Relaxed crystal structures

Li2ScIn (P63/mmc), relaxed in r2SCAN:
{"group": "P6_3/mmc", "cell": {"a": 4.69, "c": 7.582}, "sites": [["In", "2c", "1/3", "2/3", 0.25], ["Sc", "2a", 0, 0, 0], ["Li", "4f", "1/3", "2/3", 0.6044]]}
